Relaxed structures from a DFT study of these cases:
- Mo(CO)6 adsorbed on a full inhibitor layer of pivalic acid (bound by tBuCOOH + NH2* → C5H9O2* + NH3; 3.4 per nm²) on amorphous Si3N4 with 4.3 NH2 and 4.3 NH per nm²
- the reaction [C5H9O2]* + Mo(CO)6 → [C5H9O2]Mo(CO)5* + CO at a full inhibitor layer of pivalic acid (bound by tBuCOOH + NH2* → C5H9O2* + NH3; 3.4 per nm²) on amorphous Si3N4 with 4.3 NH2 and 4.3 NH per nm²
- the reaction Mo(CO)6 → MoC6O6(NH2)* (in which the surface's Si-N bond parts, with what it took from the surface in brackets) at a full inhibitor layer of pivalic acid (bound by tBuCOOH + NH2* → C5H9O2* + NH3; 3.4 per nm²) on amorphous Si3N4 with 4.3 NH2 and 4.3 NH per nm²
- the reaction Mo(CO)6 → Mo(CO)5* + CO at a full inhibitor layer of pivalic acid (bound by tBuCOOH + NH2* → C5H9O2* + NH3; 3.4 per nm²) on amorphous Si3N4 with 4.3 NH2 and 4.3 NH per nm²
- Mo(CO)6 adsorbed on a full inhibitor layer of pivalic acid (bound by tBuCOOH + NH2* → C5H9O2* + NH3; 3.4 per nm²), less one molecule per cell, on amorphous Si3N4 with 4.3 NH2 and 4.3 NH per nm²
- the reaction [C5H9O2]* + Mo(CO)6 → [C5H9O2]Mo(CO)5* + CO at a full inhibitor layer of pivalic acid (bound by tBuCOOH + NH2* → C5H9O2* + NH3; 3.4 per nm²), less one molecule per cell, on amorphous Si3N4 with 4.3 NH2 and 4.3 NH per nm²
- the reaction Mo(CO)6 → Mo(CO)5* + CO at a full inhibitor layer of pivalic acid (bound by tBuCOOH + NH2* → C5H9O2* + NH3; 3.4 per nm²), less one molecule per cell, on amorphous Si3N4 with 4.3 NH2 and 4.3 NH per nm²
- the reaction Mo(CO)6 → MoC6O6(NH2)* (in which the surface's Si-N bond parts, with what it took from the surface in brackets) at a full inhibitor layer of pivalic acid (bound by tBuCOOH + NH2* → C5H9O2* + NH3; 3.4 per nm²), less one molecule per cell, on amorphous Si3N4 with 4.3 NH2 and 4.3 NH per nm²

They can include metastable forms and reference structures, such as a clean host or a free molecule. Learned potentials proposed many of the starting structures, and made any amorphous part.

A slab (C21H49MoN43O12Si31), relaxed in r2SCAN+rVV10 with the first 39 atoms held:
157
Lattice="10.7284 0 0 0.5929 10.8538 0 0 0 30" pbc="T T F"
H 2.188 4.547 6
H 5.754 2.33 6.18
H 10.494 4.261 6.169
H 3.997 7.335 6.398
H 6.981 8.052 6.418
H 3.483 2.948 6.589
H 6.258 10.457 6.727
H 5.228 4.859 6.786
Si 1.007 4.577 6.898
H 1.956 8.568 7.009
H 10.335 1.802 7.178
N 3.734 6.919 7.282
Si 5.192 1.868 7.478
N 3.711 2.662 7.536
N 8.811 6.255 7.483
H 2.967 10.382 7.474
N 5.474 0.144 7.553
H 8.732 0.884 7.606
H 11.187 8.916 7.608
N 0.959 6.191 7.706
Si 7.428 7.49 7.714
N 8.138 0.096 7.828
Si 4.791 5.75 7.882
Si 2.231 7.385 7.867
N 10.335 8.554 8.019
N 1.193 3.546 8.275
Si 10.277 6.88 8.401
N 3.258 10.443 8.433
Si 10.619 2.415 8.501
N 6.178 6.616 8.522
Si 6.697 0.455 8.707
N 6.376 2.136 8.839
Si 2.889 3.427 8.774
Si 9.291 9.658 8.783
Si 8.696 4.95 8.914
N 7.897 8.588 8.904
N 9.094 3.269 8.985
N 3.942 4.813 9.137
N 2.371 7.853 9.543
Si 2.267 0.797 9.617
N 0.547 1.142 9.557
Si 3.485 9.26 9.635
Si 7.497 3.03 9.84
N 9.802 5.961 9.78
N 7.27 4.739 9.882
N 3.072 2.27 10.011
N 4.98 8.634 10.02
Si 6.638 8.92 10.036
Si 6.421 6.195 10.215
N 7.097 10.534 10.338
N 9.642 10.545 10.302
Si 3.924 5.087 10.826
N 3.433 10.562 10.811
Si 10.525 0.273 10.886
Si 1.962 7.07 11.105
N 7.024 7.591 11.097
N 5.009 6.278 11.237
N 2.3 5.341 11.292
Si 10.035 5.752 11.438
N 7.791 2.471 11.462
Si 8.423 10.356 11.497
Si 3.658 2.443 11.637
N 4.637 3.788 11.616
Si 4.71 7.93 11.629
N 0.967 9.688 11.59
N 11.104 7.061 11.743
N 10.525 4.113 11.8
N 3.039 7.989 12.138
N 4.74 1.263 12.251
N 10.49 1.367 12.261
Si 9.424 2.778 12.278
Si 1.436 4.234 12.33
N 8.958 8.873 12.323
Si 4.389 10.697 12.265
Si 10.635 8.583 12.415
H 4.988 4.075 12.524
N 8.697 6.002 12.466
Si 7.953 7.51 12.497
Si 6.454 1.782 12.566
N 2.209 2.697 12.608
N 5.277 9.261 12.61
Si 2.142 9.356 12.82
N 7.403 0.401 12.885
Si 1.273 1.363 13.204
H 8.625 5.347 13.238
N 2.939 10.824 13.315
H 5.582 9.125 13.564
H 7.891 10.698 13.72
N 0.869 8.807 13.848
N 6.217 2.817 13.896
N 9.034 3.284 13.886
O 1.256 4.889 13.888
O 7.09 7.518 13.959
H 6.842 3.577 14.112
H 5.315 2.902 14.339
H 9.84 3.648 14.382
O 3.434 5.022 14.388
H 8.551 2.63 14.488
H 0.945 8.086 14.547
C 2.275 5.077 14.739
O 0.683 1.596 14.767
C 7.824 7.429 15.092
O 9.032 7.542 15.076
H 9.066 0.874 15.17
O 6.258 10.398 15.242
H 10.208 10.066 15.321
H 5.199 6.423 15.407
H 10.429 5.42 15.799
H 5.192 8.136 15.835
C 9.359 0.109 15.885
C 0.99 1.05 15.942
H 7.207 4.956 15.943
H 2.779 7.32 16.029
C 5.534 7.149 16.15
C 5.561 10.726 16.099
H 0.317 3.802 16.193
C 1.834 5.339 16.18
H 0.995 7.342 16.157
O 2.148 1.021 16.332
C 0.407 4.864 16.416
C 7.043 7.102 16.351
C 1.909 6.843 16.484
H 9.097 10.742 16.53
C 7.457 5.67 16.731
C 10.522 0.569 16.763
H 2.757 3.51 16.881
H 8.526 5.619 16.927
H 3.82 4.918 16.95
H 9.57 2.522 17.051
C 2.796 4.58 17.092
H 5.044 6.919 17.097
H 1.297 9.476 17.089
O 5.749 3.119 17.221
H 7.239 9.082 17.249
C 4.975 2.278 17.324
H 10.868 5.012 17.465
C 7.495 8.048 17.469
C 10.053 1.745 17.644
H 6.918 5.37 17.629
H 1.976 6.986 17.565
H 8.575 7.987 17.608
Mo 3.936 0.572 17.681
C 0.827 10.272 17.667
H 2.512 4.737 18.135
H 0.148 2.189 18.208
H 10.675 9.861 18.164
C 3.933 9.568 18.306
H 9.317 1.362 18.355
H 7.004 7.77 18.403
H 1.526 10.606 18.433
C 5.481 0.203 18.807
O 3.763 8.535 18.773
C 2.996 1.483 19.279
O 7.002 10.851 19.464
O 2.531 2.018 20.175
O 1.106 9.171 23.108
C 0.537 8.204 23.199

A slab (C20H49MoN43O11Si31), relaxed in r2SCAN+rVV10 with the first 39 atoms held:
155
Lattice="10.7284 0 0 0.5929 10.8538 0 0 0 30" pbc="T T F"
H 2.188 4.547 6
H 5.754 2.33 6.18
H 10.494 4.261 6.169
H 3.997 7.335 6.398
H 6.981 8.052 6.417
H 3.483 2.948 6.589
H 6.258 10.457 6.727
H 5.228 4.859 6.786
Si 1.007 4.577 6.898
H 1.956 8.568 7.009
H 10.335 1.802 7.178
N 3.734 6.919 7.282
Si 5.192 1.868 7.478
N 3.711 2.662 7.536
N 8.811 6.255 7.483
H 2.967 10.382 7.474
N 5.474 0.144 7.553
H 8.732 0.884 7.606
H 11.187 8.916 7.608
N 0.959 6.191 7.706
Si 7.428 7.49 7.714
N 8.138 0.096 7.828
Si 4.791 5.75 7.882
Si 2.231 7.385 7.867
N 10.335 8.554 8.019
N 1.193 3.546 8.275
Si 10.277 6.88 8.401
N 3.258 10.443 8.433
Si 10.619 2.415 8.501
N 6.178 6.616 8.522
Si 6.697 0.455 8.707
N 6.376 2.136 8.839
Si 2.889 3.427 8.774
Si 9.291 9.658 8.783
Si 8.696 4.95 8.914
N 7.897 8.588 8.904
N 9.094 3.269 8.985
N 3.942 4.813 9.137
N 2.371 7.853 9.543
Si 2.267 0.797 9.617
N 0.547 1.142 9.557
Si 3.485 9.26 9.635
Si 7.497 3.029 9.84
N 9.802 5.961 9.781
N 7.271 4.739 9.883
N 3.072 2.27 10.011
N 4.98 8.635 10.021
Si 6.638 8.92 10.036
Si 6.42 6.194 10.215
N 7.097 10.534 10.338
N 9.643 10.546 10.301
Si 3.923 5.087 10.826
N 3.433 10.563 10.811
Si 10.526 0.273 10.886
Si 1.961 7.07 11.104
N 7.023 7.591 11.098
N 5.008 6.278 11.236
N 2.298 5.34 11.288
Si 10.035 5.752 11.439
N 7.793 2.469 11.461
Si 8.424 10.357 11.495
Si 3.66 2.444 11.637
N 4.638 3.788 11.614
Si 4.709 7.93 11.629
N 0.967 9.687 11.591
N 11.104 7.061 11.742
N 10.524 4.113 11.8
N 3.038 7.989 12.137
N 4.741 1.262 12.252
N 10.492 1.366 12.262
Si 9.426 2.776 12.277
Si 1.436 4.233 12.328
N 8.957 8.872 12.318
Si 4.389 10.697 12.266
Si 10.633 8.583 12.414
H 5 4.072 12.519
N 8.7 6.005 12.471
Si 7.951 7.511 12.499
Si 6.456 1.781 12.564
N 2.212 2.699 12.609
N 5.277 9.26 12.612
Si 2.141 9.354 12.822
N 7.407 0.401 12.885
Si 1.275 1.364 13.206
H 8.611 5.342 13.235
N 2.938 10.823 13.315
H 5.573 9.121 13.568
H 7.886 10.693 13.716
N 0.867 8.805 13.848
N 6.216 2.821 13.888
N 9.038 3.275 13.89
O 1.255 4.892 13.884
O 7.092 7.519 13.964
H 6.864 3.55 14.139
H 5.322 2.894 14.347
O 3.433 5.123 14.346
H 9.841 3.661 14.373
H 8.591 2.598 14.495
H 0.939 8.08 14.544
C 2.278 5.147 14.712
O 0.689 1.606 14.769
H 9.111 0.779 15.135
C 7.834 7.454 15.093
O 9.039 7.594 15.068
O 6.284 10.375 15.248
H 5.219 6.438 15.437
H 10.251 9.995 15.45
H 10.461 5.658 15.76
C 9.389 0.083 15.926
C 1.001 1.065 15.945
H 7.239 4.975 15.906
H 5.211 8.143 15.898
H 2.929 7.335 15.997
C 5.583 10.723 16.094
H 0.223 4.005 16.185
C 1.852 5.426 16.154
C 5.563 7.152 16.186
H 1.168 7.491 16.225
O 2.162 1.015 16.319
C 0.394 5.062 16.389
C 7.075 7.109 16.36
C 2.054 6.913 16.49
H 9.113 10.772 16.568
C 7.499 5.671 16.706
C 10.531 0.627 16.786
H 2.663 3.516 16.793
H 9.565 2.59 16.889
H 3.799 4.862 16.924
H 8.571 5.619 16.885
C 2.757 4.575 17.045
O 5.737 3.163 17.105
H 5.091 6.9 17.138
C 4.977 2.313 17.241
H 7.267 9.074 17.292
H 1.304 9.569 17.281
H 10.865 5.247 17.435
C 7.54 8.038 17.486
C 10.034 1.865 17.557
H 6.973 5.351 17.605
H 2.189 7.021 17.568
H 8.623 7.987 17.603
Mo 3.96 0.612 17.66
C 0.833 10.413 17.787
H 10.84 2.359 18.105
H 2.471 4.708 18.091
H 9.28 1.538 18.276
C 3.97 9.624 18.348
H 10.681 10.047 18.317
H 7.071 7.735 18.424
H 1.531 10.809 18.524
C 5.521 0.287 18.781
O 3.807 8.606 18.851
C 3.038 1.572 19.237
O 6.459 0.106 19.43
O 2.584 2.14 20.119
